Relaxed structures: Pm-3m KMgF3(100) on Pa-3 RuS2(100)

2 cells of KMgF3(100) on 1 of RuS2(100), with [01-1] along [010]; the film is strained by +0.6% and +0.6% in the plane and −0.1% along its normal. The learned potential PET-MAD placed the film on the substrate, for up to three pairs of terminations. DFT then relaxed up to 6 Å on each side of the interface, with the rest of the substrate held and the rest of the film rigid, and the same atoms of each slab alone.

The interface (30 F, 10 K, 10 Mg, 16 Ru and 32 S atoms), relaxed in r2SCAN+rVV10:
98
Lattice="5.6178 0 0 0 5.6178 0 0 0 56" pbc="T T F"
S 4.988 0.564 7.418
S 3.441 3.375 7.422
Ru 5.586 2.696 8.12
Ru 2.845 5.503 8.122
S 2.179 2.099 8.625
S 0.631 4.908 8.626
S 4.995 2.156 10.19
S 3.435 4.965 10.193
Ru 2.824 2.804 10.833
Ru 5.607 5.613 10.832
S 2.17 0.631 11.474
S 0.641 3.44 11.472
S 4.989 0.629 13.016
S 3.438 3.438 13.016
Ru 2.809 0 13.645
Ru 0 2.809 13.645
S 2.18 2.18 14.274
S 0.629 4.989 14.274
S 4.989 2.18 15.825
S 3.438 4.989 15.825
Ru 0 0 16.454
Ru 2.809 2.809 16.454
S 2.18 0.629 17.083
S 0.629 3.438 17.083
S 4.989 0.629 18.634
S 3.438 3.438 18.634
Ru 2.809 0 19.263
Ru 0 2.809 19.263
S 2.18 2.18 19.891
S 0.629 4.989 19.891
S 4.989 2.18 21.443
S 3.438 4.989 21.443
Ru 0 0 22.072
Ru 2.809 2.809 22.072
S 2.18 0.629 22.7
S 0.629 3.438 22.7
S 4.98 0.627 24.24
S 3.446 3.436 24.241
Ru 0.001 2.8 24.88
Ru 2.807 5.609 24.88
S 2.178 2.164 25.524
S 0.63 4.972 25.524
S 4.986 2.108 27.072
S 3.441 4.917 27.072
Ru 2.782 2.704 27.592
Ru 0.027 5.513 27.592
S 2.178 0.586 28.249
S 0.631 3.395 28.248
F 4.184 1.831 30.596
F 4.251 4.64 30.596
Mg 2.815 0.385 30.812
Mg 0.001 3.193 30.812
F 1.385 1.77 30.883
F 1.432 4.579 30.883
K 0.01 0.38 32.723
K 2.808 3.188 32.722
F 2.909 0.384 32.761
F 5.526 3.193 32.761
Mg 2.822 0.382 34.736
F 1.409 1.786 34.708
Mg 5.614 3.191 34.736
F 1.409 4.595 34.708
F 4.219 1.786 34.762
F 4.218 4.595 34.762
K 0.004 0.382 36.714
F 2.813 0.382 36.714
F 0.004 3.191 36.714
K 2.813 3.191 36.714
Mg 2.813 0.382 38.687
F 1.409 1.786 38.687
F 4.218 1.786 38.687
Mg 0.004 3.191 38.687
F 1.409 4.595 38.687
F 4.218 4.595 38.687
K 0.004 0.382 40.66
F 2.813 0.382 40.66
F 0.004 3.191 40.66
K 2.813 3.191 40.66
Mg 2.813 0.382 42.633
F 1.409 1.786 42.633
F 4.218 1.786 42.633
Mg 0.004 3.191 42.633
F 1.409 4.595 42.633
F 4.218 4.595 42.633
K 0.002 0.38 44.6
F 2.812 0.383 44.613
F 0.003 3.192 44.613
K 2.811 3.189 44.6
Mg 2.812 0.383 46.6
F 1.409 1.788 46.584
F 4.218 1.786 46.583
Mg 0.003 3.192 46.6
F 1.409 4.595 46.583
F 4.218 4.597 46.584
K 0.005 0.384 48.491
K 2.814 3.193 48.491
F 2.811 0.384 48.573
F 0.002 3.192 48.573

The strained slab of Pm-3m KMgF3(100) alone (30 F, 10 K and 10 Mg atoms), relaxed in r2SCAN+rVV10:
50
Lattice="5.6178 0 0 0 5.6178 0 0 0 32" pbc="T T F"
F 1.411 1.779 7.072
F 4.22 1.779 7.076
F 1.409 4.59 7.074
F 4.219 4.588 7.074
Mg 2.816 0.375 7.186
Mg 0.007 3.184 7.186
K 0.007 0.376 9.059
F 2.814 0.375 9.119
F 0.008 3.184 9.12
K 2.814 3.185 9.06
Mg 2.817 0.374 11.096
F 1.412 1.778 11.087
F 4.221 1.779 11.087
Mg 0.008 3.183 11.097
F 1.412 4.588 11.088
F 4.221 4.587 11.085
K 0.008 0.375 13.07
F 2.817 0.375 13.07
F 0.008 3.184 13.07
K 2.817 3.184 13.07
Mg 2.817 0.375 15.043
F 1.412 1.779 15.043
F 4.221 1.779 15.043
Mg 0.008 3.184 15.043
F 1.412 4.588 15.043
F 4.221 4.588 15.043
K 0.008 0.375 17.016
F 2.817 0.375 17.016
F 0.008 3.184 17.016
K 2.817 3.184 17.016
Mg 2.817 0.375 18.989
F 1.412 1.779 18.989
F 4.221 1.779 18.989
Mg 0.008 3.184 18.989
F 1.412 4.588 18.989
F 4.221 4.588 18.989
K 0.005 0.373 20.956
F 2.816 0.376 20.968
F 0.007 3.185 20.968
K 2.814 3.182 20.956
F 1.412 1.781 22.939
F 4.221 1.78 22.939
F 1.412 4.588 22.939
F 4.221 4.59 22.939
Mg 2.815 0.376 22.956
Mg 0.006 3.185 22.956
K 0.009 0.377 24.847
K 2.817 3.186 24.847
F 2.815 0.377 24.928
F 0.006 3.186 24.928

The interface (30 F, 10 K, 10 Mg, 16 Ru and 32 S atoms), relaxed in r2SCAN+rVV10:
98
Lattice="5.6178 0 0 0 5.6178 0 0 0 56" pbc="T T F"
S 4.988 0.564 7.257
S 3.441 3.375 7.261
Ru 5.586 2.696 7.958
Ru 2.845 5.503 7.96
S 2.179 2.099 8.463
S 0.631 4.908 8.465
S 4.995 2.156 10.028
S 3.435 4.965 10.032
Ru 2.824 2.804 10.672
Ru 5.607 5.613 10.671
S 2.17 0.631 11.313
S 0.641 3.44 11.311
S 4.989 0.629 12.855
S 3.438 3.438 12.855
Ru 2.809 0 13.484
Ru 0 2.809 13.484
S 2.18 2.18 14.112
S 0.629 4.989 14.112
S 4.989 2.18 15.664
S 3.438 4.989 15.664
Ru 0 0 16.293
Ru 2.809 2.809 16.293
S 2.18 0.629 16.921
S 0.629 3.438 16.921
S 4.989 0.629 18.473
S 3.438 3.438 18.473
Ru 2.809 0 19.102
Ru 0 2.809 19.102
S 2.18 2.18 19.73
S 0.629 4.989 19.73
S 4.989 2.18 21.282
S 3.438 4.989 21.282
Ru 0 0 21.91
Ru 2.809 2.809 21.91
S 2.18 0.629 22.539
S 0.629 3.438 22.539
S 4.98 0.629 24.078
S 3.446 3.438 24.078
Ru 5.616 2.803 24.717
Ru 2.809 5.612 24.717
S 2.179 2.168 25.359
S 0.628 4.978 25.36
S 4.986 2.118 26.915
S 3.438 4.926 26.915
Ru 2.769 2.713 27.431
Ru 0.035 5.522 27.432
S 2.165 0.602 28.088
S 0.64 3.411 28.09
F 2.804 2.764 30.855
F 5.538 5.572 30.853
K 5.554 2.719 31.022
K 2.782 5.526 31.028
Mg 2.765 2.744 32.838
Mg 5.572 5.553 32.837
F 1.363 1.338 32.864
F 4.165 1.337 32.891
F 1.356 4.146 32.864
F 4.172 4.146 32.892
F 2.756 2.747 34.835
F 5.58 5.556 34.834
K 5.573 2.747 34.851
K 2.763 5.555 34.852
F 1.359 1.343 36.815
F 4.168 1.343 36.815
Mg 2.764 2.747 36.815
F 1.359 4.152 36.815
F 4.168 4.152 36.815
Mg 5.572 5.556 36.815
F 2.764 2.747 38.788
K 5.572 2.747 38.788
K 2.764 5.556 38.788
F 5.572 5.556 38.788
F 1.359 1.343 40.761
F 4.168 1.343 40.761
Mg 2.764 2.747 40.761
F 1.359 4.152 40.761
F 4.168 4.152 40.761
Mg 5.572 5.556 40.761
F 2.764 2.747 42.734
K 5.572 2.747 42.734
K 2.764 5.556 42.734
F 5.572 5.556 42.734
F 1.359 1.343 44.716
F 4.167 1.341 44.718
Mg 2.765 2.747 44.708
F 1.358 4.15 44.718
F 4.167 4.152 44.716
Mg 5.574 5.556 44.708
F 2.763 2.748 46.684
K 5.572 2.748 46.742
K 2.763 5.557 46.742
F 5.572 5.557 46.684
Mg 2.761 2.747 48.617
Mg 5.57 5.556 48.617
F 1.355 1.343 48.728
F 4.165 1.343 48.729
F 1.357 4.152 48.729
F 4.164 4.152 48.728

The strained slab of Pm-3m KMgF3(100) alone (30 F, 10 K and 10 Mg atoms), relaxed in r2SCAN+rVV10:
50
Lattice="5.6178 0 0 0 5.6178 0 0 0 32" pbc="T T F"
F 2.757 2.753 7.074
F 5.566 5.562 7.074
K 5.567 2.753 7.156
K 2.758 5.562 7.156
Mg 2.758 2.753 9.041
Mg 5.567 5.562 9.041
F 1.353 1.348 9.065
F 4.162 1.348 9.065
F 1.353 4.157 9.065
F 4.162 4.157 9.065
F 2.758 2.752 11.033
K 5.567 2.753 11.045
K 2.758 5.562 11.045
F 5.567 5.561 11.033
F 1.354 1.348 13.013
F 4.163 1.348 13.013
Mg 2.759 2.752 13.013
F 1.354 4.157 13.013
F 4.163 4.157 13.013
Mg 5.567 5.561 13.013
F 2.759 2.752 14.986
K 5.567 2.752 14.986
K 2.759 5.561 14.986
F 5.567 5.561 14.986
F 1.354 1.348 16.959
F 4.163 1.348 16.959
Mg 2.759 2.752 16.959
F 1.354 4.157 16.959
F 4.163 4.157 16.959
Mg 5.567 5.561 16.959
F 2.759 2.752 18.932
K 5.567 2.752 18.932
K 2.759 5.561 18.932
F 5.567 5.561 18.932
F 1.353 1.348 20.914
F 4.162 1.346 20.916
Mg 2.76 2.752 20.906
F 1.353 4.155 20.916
F 4.162 4.157 20.914
Mg 5.569 5.561 20.906
F 2.758 2.753 22.882
K 5.566 2.753 22.941
K 2.757 5.562 22.941
F 5.566 5.562 22.882
Mg 2.756 2.752 24.816
Mg 5.565 5.561 24.816
F 1.35 1.348 24.926
F 4.16 1.348 24.927
F 1.351 4.157 24.927
F 4.159 4.157 24.926
